Relaxed structures from a DFT study of the coincidence interface of Ir(111) with O-terminated α-quartz SiO2(0001)

They can include metastable forms and reference structures, such as a clean host or a free molecule. Learned potentials proposed many of the starting structures, and made any amorphous part.

A slab (Ir51O48Si20), relaxed in r2SCAN with the first 12 atoms held:
119
Lattice="9.5154 2.3545 0 -6.7967 7.0634 0 0 0 30.5799" pbc="T T F"
Si 2.112 1.397 23.413
Si 6.87 2.575 23.413
Si -1.286 4.929 23.413
Si 3.471 6.106 23.413
O -1.462 3.465 24.052
O 3.295 4.643 24.052
O -4.861 6.997 24.052
O -0.103 8.174 24.052
O 1.908 2.492 24.579
O 6.665 3.67 24.579
O -1.491 6.024 24.579
O 3.267 7.201 24.579
Ir 2.009 3.045 6.934
Ir 7.441 3.046 6.945
Ir 4.759 3.056 6.95
Ir -2.044 5.413 6.937
Ir 0.658 5.413 6.945
Ir 3.367 5.417 6.948
Ir 6.097 5.399 6.931
Ir -3.4 7.771 6.948
Ir -0.69 7.766 6.939
Ir 2.02 7.764 6.937
Ir 0.658 0.721 6.957
Ir -0.698 3.076 6.957
Ir -4.797 5.388 6.964
Ir -2.062 2.278 9.121
Ir 0.666 2.273 9.124
Ir 3.378 2.277 9.104
Ir 6.099 2.263 9.148
Ir 8.816 2.272 9.096
Ir -3.407 4.624 9.09
Ir -0.693 4.628 9.147
Ir 2.01 4.626 9.117
Ir 4.739 4.628 9.113
Ir -4.761 6.985 9.099
Ir -2.058 6.979 9.099
Ir 0.659 6.971 9.142
Ir 3.382 6.983 9.121
Ir -0.699 1.482 11.29
Ir 4.755 1.475 11.334
Ir 3.363 3.829 11.286
Ir -3.445 6.173 11.301
Ir -0.694 6.175 11.336
Ir 2.002 6.185 11.328
Ir 0.639 8.51 11.337
Ir 3.365 8.526 11.319
Ir 2.03 1.474 11.372
Ir -2.06 3.828 11.355
Ir 0.639 3.84 11.362
Ir 6.106 3.815 11.374
Ir 4.728 6.167 11.355
Ir 0.667 0.703 13.442
Ir -2.066 5.384 13.436
Ir 3.324 5.386 13.448
Ir -0.747 3.053 13.548
Ir 1.934 3.071 13.497
Ir 4.699 3.068 13.479
Ir 7.479 3.06 13.492
Ir -4.786 5.41 13.49
Ir 6.074 5.41 13.508
Ir 2.051 7.694 13.463
Ir -3.404 7.761 13.492
Ir -0.75 7.762 13.589
O 2.022 4.648 14.9
O 0.772 6.967 14.892
O 8.982 2.624 15.06
O -2.034 7.668 15.224
O 4.182 3.144 15.376
O 5.997 5.433 15.435
O -4.705 5.475 15.442
O -0.746 2.806 15.523
Si 1.304 5.76 15.91
Si -0.265 1.43 16.243
Si 4.703 1.908 16.278
Si -3.788 4.437 16.303
O 1.291 1.553 16.638
O -2.407 5.18 16.683
O 6.149 2.329 16.818
O 0.163 5.129 16.83
O 2.451 6.425 16.812
O 3.73 1.488 17.47
O 8.494 3.179 17.513
O 4.957 6.325 17.621
Si -1.187 5.074 17.755
Si 2.199 1.337 17.981
Si 7.057 2.724 18.107
Si 3.426 6.158 18.1
O -1.336 3.702 18.587
O 3.184 4.655 18.596
O -4.865 6.94 18.586
O -1.196 6.339 18.739
O 6.56 3.99 18.96
O 0.306 8.467 19
O 1.876 2.467 19.075
O 3.154 7.246 19.246
Si -2.191 2.864 19.716
Si 2.501 3.785 19.788
Si -5.653 6.231 19.832
Si -0.7 7.469 19.794
O -3.371 3.743 20.348
O -0.009 0.131 20.377
O 1.307 4.638 20.432
O -1.997 8.241 20.354
O -1.173 2.37 20.858
O 3.611 3.423 20.88
O -4.594 5.919 20.996
O 0.146 6.882 21.006
Si -0.337 1.176 21.579
Si 4.45 2.219 21.568
Si -3.722 4.7 21.616
Si 1.043 5.704 21.634
O 1.047 1.716 22.191
O 5.816 2.806 22.169
O -2.322 5.244 22.184
O 2.428 6.315 22.163
O 3.571 1.501 22.699
O 8.321 2.785 22.71
O 4.944 6.269 22.724
O 0.213 4.996 22.802

A slab (Ir51O48Si20), relaxed in r2SCAN with the first 12 atoms held:
119
Lattice="9.5154 2.3545 0 -6.7967 7.0634 0 0 0 30.5799" pbc="T T F"
Si 2.112 1.397 23.413
Si 6.87 2.575 23.413
Si -1.286 4.929 23.413
Si 3.471 6.106 23.413
O -1.462 3.465 24.052
O 3.295 4.643 24.052
O -4.861 6.997 24.052
O -0.103 8.174 24.052
O 1.908 2.492 24.579
O 6.665 3.67 24.579
O -1.491 6.024 24.579
O 3.267 7.201 24.579
Ir 1.769 0.681 6.888
Ir -2.302 3.036 6.88
Ir 0.411 3.039 6.885
Ir 3.111 3.014 6.904
Ir 5.865 3.043 6.883
Ir 8.562 3.036 6.887
Ir -3.658 5.392 6.897
Ir -0.962 5.378 6.891
Ir 1.765 5.41 6.907
Ir 4.507 5.4 6.903
Ir -2.317 7.735 6.879
Ir 3.13 7.741 6.891
Ir 0.412 7.768 6.901
Ir 4.497 2.253 9.032
Ir 3.141 4.606 9.048
Ir 5.849 4.603 9.049
Ir -0.948 6.968 9.05
Ir -0.949 2.249 9.089
Ir 1.771 2.254 9.054
Ir 7.213 2.257 9.088
Ir -2.304 4.592 9.086
Ir 0.409 4.604 9.054
Ir -6.396 6.965 9.055
Ir -3.663 6.959 9.08
Ir 1.769 6.957 9.069
Ir 4.485 6.961 9.072
Ir -5.054 6.169 11.238
Ir 0.399 1.448 11.256
Ir 3.113 1.458 11.3
Ir 5.854 1.459 11.291
Ir -3.649 3.813 11.278
Ir -0.968 3.784 11.291
Ir 1.756 3.809 11.294
Ir 4.462 3.805 11.253
Ir 7.217 3.805 11.277
Ir -2.313 6.177 11.271
Ir 0.417 6.164 11.275
Ir 3.131 6.167 11.331
Ir 1.744 8.531 11.298
Ir 1.712 0.679 13.392
Ir 0.416 3.007 13.424
Ir 3.127 3.024 13.443
Ir 5.856 3.023 13.375
Ir -3.693 5.423 13.405
Ir -0.976 5.383 13.414
Ir 1.773 5.365 13.418
Ir 4.536 5.393 13.44
Ir -2.31 7.749 13.439
Ir 3.055 7.789 13.43
Ir 0.374 7.716 13.474
Ir -2.342 3.059 13.586
O -0.776 2.3 14.932
O -6.343 6.998 14.868
O 5.799 5.352 15.195
O 1.662 5.191 15.326
O -4.003 5.597 15.313
O 3.321 3.072 15.374
O 0.42 7.517 15.426
O -2.291 7.783 15.363
Si -0.22 1.058 15.898
Si -4.041 4.276 16.242
Si 4.235 2.058 16.262
Si 0.716 6.139 16.251
O -0.623 5.289 16.607
O 5.595 2.817 16.678
O 0.958 1.665 16.803
O 8.159 2.771 16.811
O 4.035 6.305 16.846
O -2.985 4.524 17.404
O 3.472 1.552 17.57
O 1.537 6.411 17.598
Si 6.821 2.731 17.746
Si -1.522 4.974 17.936
Si 1.95 1.366 18.069
Si 3.038 6.054 18.098
O 3.128 4.512 18.55
O -5.074 6.912 18.54
O -0.092 8.441 18.594
O 6.822 3.993 18.73
O -1.07 3.69 18.796
O -1.529 6.275 18.864
O 1.717 2.412 19.263
O 3.358 7.032 19.317
Si -2.061 2.764 19.718
Si -0.839 7.489 19.691
Si 2.445 3.75 19.83
Si -5.631 6.106 19.842
O -3.298 3.593 20.334
O 4.757 1.214 20.399
O 1.327 4.712 20.442
O 2.684 9.312 20.471
O 0.224 7.001 20.791
O -1.168 2.177 20.899
O 3.585 3.45 20.915
O -4.462 5.866 20.908
Si -0.309 1.017 21.613
Si 4.445 2.26 21.601
Si -3.684 4.601 21.562
Si 1.03 5.831 21.579
O 1.071 1.628 22.162
O 5.837 2.837 22.161
O -2.32 5.175 22.174
O 2.403 6.399 22.189
O 0.174 5.139 22.742
O 4.922 6.23 22.667
O 3.592 1.547 22.754
O 8.361 2.704 22.795

A slab (Ir52O48Si20), relaxed in r2SCAN with the first 12 atoms held:
120
Lattice="9.5154 2.3545 0 -6.7967 7.0634 0 0 0 30.5799" pbc="T T F"
Si 2.112 1.397 23.413
Si 6.87 2.575 23.413
Si -1.286 4.929 23.413
Si 3.471 6.106 23.413
O -1.462 3.465 24.052
O 3.295 4.643 24.052
O -4.861 6.997 24.052
O -0.103 8.174 24.052
O 1.908 2.492 24.579
O 6.665 3.67 24.579
O -1.491 6.024 24.579
O 3.267 7.201 24.579
Ir -2.011 2.829 6.824
Ir 0.701 2.825 6.822
Ir 3.414 2.812 6.829
Ir 6.149 2.825 6.818
Ir 8.855 2.827 6.818
Ir -3.354 5.185 6.823
Ir -0.67 5.177 6.824
Ir 2.06 5.174 6.826
Ir 4.775 5.192 6.812
Ir -4.744 7.549 6.833
Ir -2.01 7.528 6.813
Ir 3.416 7.525 6.817
Ir 0.706 7.552 6.845
Ir -0.668 2.039 9.014
Ir 2.071 2.046 9.011
Ir 4.78 2.042 8.983
Ir 7.497 2.037 9.015
Ir -2.019 4.393 9.03
Ir 0.702 4.397 8.975
Ir 3.434 4.398 9.008
Ir 6.131 4.398 8.972
Ir -6.091 6.743 8.979
Ir 2.07 6.737 9.004
Ir 4.794 6.746 8.969
Ir -3.362 6.752 8.99
Ir -0.657 6.751 9.008
Ir -4.724 5.946 11.148
Ir 0.701 1.252 11.15
Ir -3.34 3.589 11.234
Ir -0.679 3.598 11.2
Ir 2.052 3.579 11.223
Ir 4.769 3.586 11.208
Ir 7.495 3.583 11.195
Ir 3.436 5.93 11.238
Ir 0.705 5.953 11.181
Ir -0.676 8.288 11.232
Ir 2.052 8.279 11.194
Ir 3.414 1.227 11.263
Ir -2.001 5.943 11.276
Ir 0.641 2.797 13.327
Ir 6.163 2.809 13.338
Ir 8.848 2.761 13.309
Ir 3.425 7.504 13.325
Ir 1.986 0.492 13.359
Ir 3.409 2.84 13.401
Ir -3.425 5.236 13.359
Ir -0.607 5.206 13.395
Ir 2.08 5.18 13.363
Ir 4.819 5.167 13.391
Ir -2.032 7.55 13.433
Ir 0.698 7.547 13.44
Ir -2.028 2.869 13.645
O 0.498 0.193 15.018
O 0.9 4.929 15.001
O -0.553 2.583 15.145
O 6.085 5.23 15.183
O -4.25 5.341 15.202
O 3.43 2.912 15.349
O 0.667 7.472 15.426
O -2.093 7.644 15.371
Si -0.097 1.296 16.107
Si 4.384 1.933 16.238
Si -3.585 4.227 16.184
Si 1.072 6.092 16.183
O 5.726 2.736 16.646
O -2.196 4.821 16.716
O 2.593 6.221 16.675
O 1.096 1.848 16.997
O 8.271 2.945 16.961
O 0.212 5.5 17.392
O 5.033 6.132 17.423
O 3.623 1.489 17.574
Si 6.883 2.709 17.79
Si -1.223 5.068 18.001
Si 3.521 6.005 17.994
Si 2.13 1.407 18.174
O 3.27 4.544 18.601
O -4.971 6.954 18.589
O -0.005 8.359 18.565
O -1.2 3.674 18.794
O 6.747 3.917 18.837
O -1.623 6.287 18.97
O 3.241 7.134 19.103
O 1.936 2.433 19.383
Si -0.852 7.526 19.706
Si -2.131 2.741 19.756
Si -5.667 6.116 19.798
Si 2.539 3.849 19.885
O 4.781 1.364 20.347
O -3.367 3.566 20.365
O 1.343 4.781 20.396
O 2.659 9.348 20.421
O 0.181 7.036 20.837
O -1.183 2.203 20.922
O -4.566 5.792 20.913
O 3.621 3.602 21.04
Si -0.32 1.021 21.605
Si 4.447 2.331 21.617
Si -3.71 4.593 21.586
Si 1.023 5.858 21.576
O 1.061 1.616 22.166
O 5.848 2.869 22.177
O -2.339 5.18 22.175
O 2.408 6.409 22.181
O 3.582 1.552 22.718
O 0.169 5.13 22.719
O 4.937 6.218 22.717
O 8.359 2.683 22.779

A slab (Ir52O48Si20), relaxed in r2SCAN with the first 12 atoms held:
120
Lattice="9.5154 2.3545 0 -6.7967 7.0634 0 0 0 30.5799" pbc="T T F"
Si 2.112 1.397 23.413
Si 6.87 2.575 23.413
Si -1.286 4.929 23.413
Si 3.471 6.106 23.413
O -1.462 3.465 24.052
O 3.295 4.643 24.052
O -4.861 6.997 24.052
O -0.103 8.174 24.052
O 1.908 2.492 24.579
O 6.665 3.67 24.579
O -1.491 6.024 24.579
O 3.267 7.201 24.579
Ir -2.13 2.784 6.777
Ir 0.586 2.782 6.781
Ir 3.297 2.769 6.781
Ir 6.031 2.789 6.775
Ir 8.741 2.778 6.774
Ir -3.48 5.137 6.778
Ir -0.783 5.128 6.776
Ir 1.941 5.131 6.791
Ir 4.658 5.146 6.777
Ir -4.853 7.494 6.785
Ir -2.14 7.479 6.77
Ir 0.595 7.507 6.798
Ir 3.31 7.486 6.785
Ir 4.663 1.993 8.934
Ir 0.585 4.349 8.947
Ir 6.017 4.348 8.935
Ir -6.215 6.703 8.942
Ir -0.767 6.709 8.941
Ir 4.67 6.697 8.946
Ir -0.783 1.996 8.971
Ir 1.949 1.995 8.957
Ir 7.378 1.995 8.961
Ir -2.13 4.345 8.971
Ir 3.312 4.345 8.961
Ir -3.477 6.705 8.965
Ir 1.944 6.691 8.966
Ir 0.581 1.214 11.113
Ir -4.856 5.917 11.096
Ir 3.291 1.199 11.216
Ir 1.931 3.546 11.212
Ir 4.652 3.538 11.165
Ir 7.387 3.536 11.152
Ir -0.797 3.553 11.156
Ir -2.14 5.916 11.173
Ir 0.592 5.9 11.179
Ir 3.308 5.881 11.197
Ir 6.052 5.9 11.159
Ir -0.781 8.24 11.18
Ir 1.945 8.225 11.179
Ir 1.871 0.475 13.315
Ir 8.737 2.732 13.289
Ir 0.51 2.817 13.325
Ir 6.064 2.758 13.29
Ir 1.967 5.121 13.35
Ir 4.743 5.096 13.316
Ir -3.515 5.213 13.302
Ir -0.815 5.155 13.304
Ir 3.354 7.472 13.299
Ir 3.309 2.781 13.358
Ir -2.131 7.5 13.385
Ir 0.59 7.469 13.383
Ir -2.138 2.835 13.658
O 0.379 0.247 14.992
O -4.668 5.237 15.015
O -0.621 2.656 15.148
O 5.887 5.207 15.14
O 3.344 2.799 15.293
O 1.95 5.118 15.275
O 0.628 7.406 15.336
O -2.162 7.571 15.333
Si -0.19 1.343 16.093
Si 5.479 6.526 16.101
Si 4.299 1.849 16.21
Si 0.985 6.063 16.19
O 5.619 2.678 16.632
O -0.311 5.212 16.631
O 8.145 3.016 16.917
O -2.82 4.858 16.86
O 1.015 1.816 17.011
O 4.37 6.032 17.104
O 3.534 1.394 17.542
O 1.812 6.479 17.494
Si 6.781 2.742 17.768
Si -1.466 5.013 17.754
Si 2.048 1.303 18.157
Si 3.18 5.978 18.188
O -5.069 6.838 18.539
O -1.296 3.647 18.592
O 3.087 4.437 18.621
O -0.02 8.426 18.59
O 6.603 3.968 18.791
O -1.481 6.264 18.76
O 1.882 2.266 19.423
O 3.412 6.967 19.419
Si -0.812 7.46 19.644
Si -2.163 2.763 19.668
Si 2.469 3.688 19.926
Si -5.629 6.086 19.878
O -3.336 3.635 20.335
O 4.786 1.192 20.367
O 1.299 4.608 20.504
O 2.683 9.316 20.466
O 0.23 6.931 20.746
O -1.156 2.199 20.779
O 3.638 3.467 20.994
O -4.461 5.914 20.961
Si -0.319 1.057 21.576
Si 4.466 2.214 21.599
Si -3.687 4.63 21.582
Si 1.032 5.793 21.584
O 1.052 1.655 22.17
O 5.85 2.797 22.155
O -2.302 5.179 22.163
O 2.407 6.377 22.175
O 3.588 1.494 22.729
O 4.929 6.248 22.686
O 8.342 2.761 22.762
O 0.183 5.149 22.775

A slab (Ir53O48Si20), relaxed in r2SCAN with the first 12 atoms held:
121
Lattice="9.5154 2.3545 0 -6.7967 7.0634 0 0 0 30.5799" pbc="T T F"
Si 2.112 1.397 23.413
Si 6.87 2.575 23.413
Si -1.286 4.929 23.413
Si 3.471 6.106 23.413
O -1.462 3.465 24.052
O 3.295 4.643 24.052
O -4.861 6.997 24.052
O -0.103 8.174 24.052
O 1.908 2.492 24.579
O 6.665 3.67 24.579
O -1.491 6.024 24.579
O 3.267 7.201 24.579
Ir 1.368 0.525 6.628
Ir -2.701 2.872 6.626
Ir 0.008 2.875 6.639
Ir 2.716 2.863 6.626
Ir 5.458 2.884 6.626
Ir 8.156 2.883 6.628
Ir -4.072 5.232 6.634
Ir -1.356 5.222 6.63
Ir 1.375 5.229 6.627
Ir 4.076 5.247 6.638
Ir -2.719 7.593 6.614
Ir 0.01 7.595 6.633
Ir 2.731 7.586 6.621
Ir -1.359 2.098 8.837
Ir 1.373 2.093 8.815
Ir 4.087 2.094 8.785
Ir 6.792 2.1 8.82
Ir -2.713 4.444 8.804
Ir 0.004 4.441 8.806
Ir 2.725 4.442 8.806
Ir 5.443 4.448 8.791
Ir -4.061 6.811 8.824
Ir -1.363 6.797 8.759
Ir 1.344 6.801 8.783
Ir 4.09 6.804 8.807
Ir 2.72 9.162 8.78
Ir 0.018 1.316 10.987
Ir -1.364 3.65 11.04
Ir 4.084 3.649 10.976
Ir 6.819 3.659 11.043
Ir -5.435 6.019 10.969
Ir -2.713 6.024 11.026
Ir 0.006 6.008 11.016
Ir 2.686 6.016 10.976
Ir 5.431 6.024 11.012
Ir -1.355 8.345 11.032
Ir 1.345 8.363 10.985
Ir 2.726 1.294 11.076
Ir 1.364 3.635 11.065
Ir -1.355 5.23 13.146
Ir 2.745 7.538 13.099
Ir 1.344 0.54 13.181
Ir -0.034 2.876 13.24
Ir 2.764 2.852 13.247
Ir 5.513 2.872 13.172
Ir 8.189 2.86 13.169
Ir 1.385 5.209 13.166
Ir -4.084 5.272 13.184
Ir 4.073 5.263 13.154
Ir -2.668 7.587 13.236
Ir -2.725 2.928 13.274
Ir 0.042 7.571 13.258
O 0.012 0.143 14.797
O 1.546 5.131 15.081
O -4.427 5.409 15.128
O -0.304 2.701 15.194
Ir 4.933 4.231 15.206
O 0.272 7.454 15.246
O -2.522 7.602 15.215
O 3.329 2.993 15.332
O 6.502 5.484 15.392
Si -0.232 1.29 15.995
Si 0.859 6.195 16.098
Si 4.137 1.797 16.192
Si -3.786 4.398 16.189
O 5.472 2.688 16.688
O 8.019 3.077 16.819
O 1.03 1.414 16.946
O -0.245 5.38 16.935
O 4.569 5.923 17.002
O 2.043 6.661 17.098
O -2.817 5.149 17.186
O 3.514 1.393 17.591
Si 6.755 2.73 17.765
Si -1.415 5.082 17.995
Si 3.235 6.026 17.983
Si 2.026 1.243 18.197
O 2.984 4.506 18.446
O -0.043 8.372 18.514
O -1.306 3.611 18.643
O -4.905 6.814 18.723
O 6.582 3.922 18.82
O -1.438 6.218 19.111
O 1.772 2.374 19.305
O 3.423 6.967 19.26
Si -2.18 2.721 19.703
Si -0.769 7.539 19.747
Si 2.413 3.783 19.805
Si -5.639 6.018 19.923
O 4.83 1.337 20.364
O -3.359 3.582 20.369
O 1.278 4.739 20.409
O 2.653 9.268 20.441
O -1.173 2.145 20.798
O 3.594 3.542 20.868
O 0.316 7.118 20.851
O -4.578 5.786 21.086
Si -0.323 1.002 21.575
Si 4.439 2.347 21.584
Si -3.695 4.553 21.641
Si 1.046 5.856 21.58
O 2.457 6.374 22.146
O 1.046 1.607 22.156
O 5.818 2.902 22.188
O -2.315 5.158 22.168
O 3.56 1.588 22.685
O 0.173 5.173 22.732
O 8.34 2.702 22.754
O 4.97 6.15 22.764

A slab (Ir53O48Si20), relaxed in r2SCAN with the first 12 atoms held:
121
Lattice="9.5154 2.3545 0 -6.7967 7.0634 0 0 0 30.5799" pbc="T T F"
Si 2.112 1.397 23.413
Si 6.87 2.575 23.413
Si -1.286 4.929 23.413
Si 3.471 6.106 23.413
O -1.462 3.465 24.052
O 3.295 4.643 24.052
O -4.861 6.997 24.052
O -0.103 8.174 24.052
O 1.908 2.492 24.579
O 6.665 3.67 24.579
O -1.491 6.024 24.579
O 3.267 7.201 24.579
Ir -0.19 2.608 6.642
Ir 2.515 2.599 6.633
Ir 5.261 2.608 6.627
Ir 7.953 2.606 6.633
Ir -4.273 4.968 6.631
Ir -1.555 4.966 6.625
Ir 1.165 4.971 6.619
Ir 3.877 4.974 6.631
Ir 6.603 4.961 6.624
Ir -5.629 7.315 6.635
Ir -2.924 7.314 6.621
Ir -0.195 7.327 6.633
Ir 2.519 7.318 6.63
Ir -1.552 1.827 8.817
Ir 1.157 1.814 8.82
Ir 3.887 1.814 8.792
Ir 6.598 1.824 8.823
Ir -2.916 4.175 8.799
Ir -0.203 4.177 8.795
Ir 2.514 4.164 8.77
Ir 5.239 4.18 8.778
Ir -4.266 6.539 8.822
Ir -1.558 6.539 8.787
Ir 1.156 6.528 8.822
Ir 3.884 6.543 8.799
Ir 2.518 8.895 8.804
Ir 3.879 3.391 10.936
Ir -0.213 1.037 11.048
Ir -1.571 3.376 11.034
Ir 1.153 3.36 11.047
Ir 6.578 3.394 11.037
Ir -0.195 5.731 11.007
Ir 2.51 5.725 10.969
Ir -2.916 5.762 11.027
Ir 5.251 5.765 11.012
Ir 1.157 8.097 10.984
Ir 3.886 8.112 11.01
Ir 2.52 1.026 11.066
Ir -1.545 8.091 11.052
Ir -1.546 4.975 13.142
Ir 3.87 5.001 13.097
Ir 1.157 0.292 13.238
Ir -0.226 2.611 13.222
Ir 2.569 2.632 13.181
Ir 7.923 2.593 13.202
Ir 5.211 2.661 13.176
Ir 1.183 4.938 13.161
Ir -4.267 4.997 13.18
Ir 2.561 7.288 13.155
Ir 6.582 4.982 13.25
Ir -2.849 7.316 13.261
Ir -0.166 7.264 13.254
O 3.86 2.944 14.855
O 1.445 4.733 15.097
O -4.426 5.047 15.107
O -0.425 2.6 15.186
O 6.388 5.102 15.226
O -2.608 7.483 15.221
Ir 1.853 8.365 15.234
O 0.733 0.205 15.308
O 0.255 7.125 15.365
Si 4.288 1.83 16.027
Si -3.62 4.043 16.094
Si -0.082 1.392 16.17
Si 0.99 5.84 16.159
O 5.69 2.41 16.593
O 8.221 2.788 16.837
O -2.42 4.869 16.784
O 2.311 6.545 16.835
O 4.862 5.935 17.241
O 3.324 1.75 17.289
O 0.104 5.206 17.303
O 0.751 1.948 17.387
Si 6.815 2.607 17.741
Si -1.348 5.019 17.987
Si 3.435 6.057 17.966
Si 2.051 1.478 18.227
O 3.053 4.604 18.526
O -4.852 6.985 18.598
O 0.074 8.318 18.607
O 6.694 3.888 18.692
O -1.332 3.66 18.82
O -1.595 6.31 18.917
O 3.388 7.146 19.128
O 2.048 2.402 19.521
Si -2.218 2.659 19.728
Si -0.838 7.51 19.719
Si -5.549 6.14 19.807
Si 2.536 3.891 19.905
O 4.802 1.401 20.298
O 6.065 5.808 20.384
O 2.752 9.333 20.423
O 1.315 4.753 20.462
O -1.245 2.085 20.85
O -4.457 5.801 20.918
O 0.151 7.014 20.879
O 3.719 3.7 20.975
Si -0.321 0.989 21.599
Si 4.453 2.374 21.575
Si -3.689 4.541 21.586
Si 1.02 5.857 21.621
O -2.284 5.099 22.121
O 1.016 1.638 22.198
O 5.853 2.867 22.172
O 2.422 6.418 22.173
O 3.544 1.599 22.642
O 4.946 6.232 22.74
O 8.354 2.64 22.76
O 0.195 5.146 22.788

A slab (Ir54O48Si20), relaxed in r2SCAN with the first 12 atoms held:
122
Lattice="9.5154 2.3545 0 -6.7967 7.0634 0 0 0 30.5799" pbc="T T F"
Si 2.112 1.397 23.413
Si 6.87 2.575 23.413
Si -1.286 4.929 23.413
Si 3.471 6.106 23.413
O -1.462 3.465 24.052
O 3.295 4.643 24.052
O -4.861 6.997 24.052
O -0.103 8.174 24.052
O 1.908 2.492 24.579
O 6.665 3.67 24.579
O -1.491 6.024 24.579
O 3.267 7.201 24.579
Ir 0.171 2.544 6.503
Ir 2.873 2.536 6.488
Ir 8.32 2.549 6.499
Ir 5.609 2.557 6.489
Ir -3.914 4.897 6.5
Ir -1.197 4.888 6.489
Ir 1.532 4.899 6.493
Ir 4.239 4.913 6.503
Ir 6.972 4.896 6.494
Ir -5.272 7.25 6.5
Ir -2.563 7.255 6.483
Ir 0.171 7.261 6.494
Ir 2.891 7.257 6.49
Ir 4.247 1.744 8.632
Ir -1.196 6.464 8.64
Ir 1.502 6.471 8.649
Ir -1.19 1.761 8.698
Ir 1.534 1.754 8.687
Ir 6.948 1.764 8.667
Ir -2.545 4.119 8.665
Ir 0.17 4.111 8.67
Ir 2.883 4.099 8.662
Ir 5.606 4.114 8.659
Ir -3.898 6.476 8.695
Ir 4.251 6.478 8.681
Ir 2.883 8.825 8.665
Ir 4.24 3.299 10.819
Ir 2.859 5.672 10.809
Ir 5.615 5.689 10.843
Ir 0.177 0.985 10.869
Ir -1.194 3.327 10.879
Ir 1.525 3.307 10.938
Ir 6.992 3.303 10.881
Ir -5.273 5.695 10.863
Ir -2.557 5.7 10.905
Ir 0.166 5.677 10.889
Ir -1.188 8.018 10.917
Ir 1.513 8.021 10.876
Ir 2.881 0.965 10.958
Ir 5.65 2.566 13.015
Ir -1.213 4.892 13.02
Ir 1.49 4.876 13.048
Ir 4.278 4.92 12.968
Ir 2.885 7.198 12.962
Ir 2.924 2.549 13.104
Ir 8.362 2.522 13.061
Ir 0.108 2.57 13.103
Ir -3.874 4.932 13.09
Ir 6.933 4.898 13.056
Ir -5.302 7.282 13.091
Ir -2.527 7.265 13.137
Ir 0.18 7.252 13.151
O -6.648 7.052 14.763
O -0.293 2.545 15.068
Ir 5.255 4.024 15.118
O -4.324 4.912 15.139
O 1.816 4.973 15.088
Ir 3.54 6.059 15.098
O -2.435 7.385 15.132
O 3.594 2.809 15.164
O 0.306 7.145 15.211
Si -0.106 1.171 15.913
O 6.555 5.132 16.022
Si 4.314 1.605 16.078
Si 1.022 6.033 16.102
Si -3.517 4.258 16.418
O 5.694 2.501 16.552
O 1.2 1.386 16.804
O 8.23 2.941 16.863
O -2.326 5.209 16.861
O 2.43 6.621 16.857
O 0.224 5.247 17.234
O 3.656 1.323 17.499
O 4.916 6.442 17.608
Si 6.905 2.669 17.744
Si -1.191 5.054 18.01
Si 2.149 1.262 18.099
Si 3.423 6.205 18.163
O 3.165 4.671 18.524
O 0.053 8.323 18.519
O -1.326 3.596 18.658
O -4.867 6.885 18.747
O 6.661 3.859 18.799
O 1.9 2.474 19.121
O -1.385 6.214 19.08
O 3.115 7.202 19.352
Si -2.222 2.721 19.711
Si -0.732 7.534 19.746
Si 2.49 3.836 19.779
Si -5.673 6.172 19.961
O 4.852 1.339 20.325
O -3.434 3.586 20.327
O -0.054 0.067 20.434
O 1.307 4.741 20.376
O -1.25 2.261 20.892
O 3.613 3.53 20.877
O 0.314 7.107 20.877
O -4.609 5.804 21.083
Si -0.35 1.131 21.63
Si 4.45 2.319 21.575
Si -3.716 4.563 21.624
Si 1.053 5.835 21.577
O 2.456 6.359 22.147
O 1.038 1.706 22.184
O 5.826 2.878 22.176
O -2.322 5.14 22.152
O 3.555 1.55 22.654
O 0.169 5.14 22.708
O 4.963 6.155 22.749
O 8.347 2.734 22.771
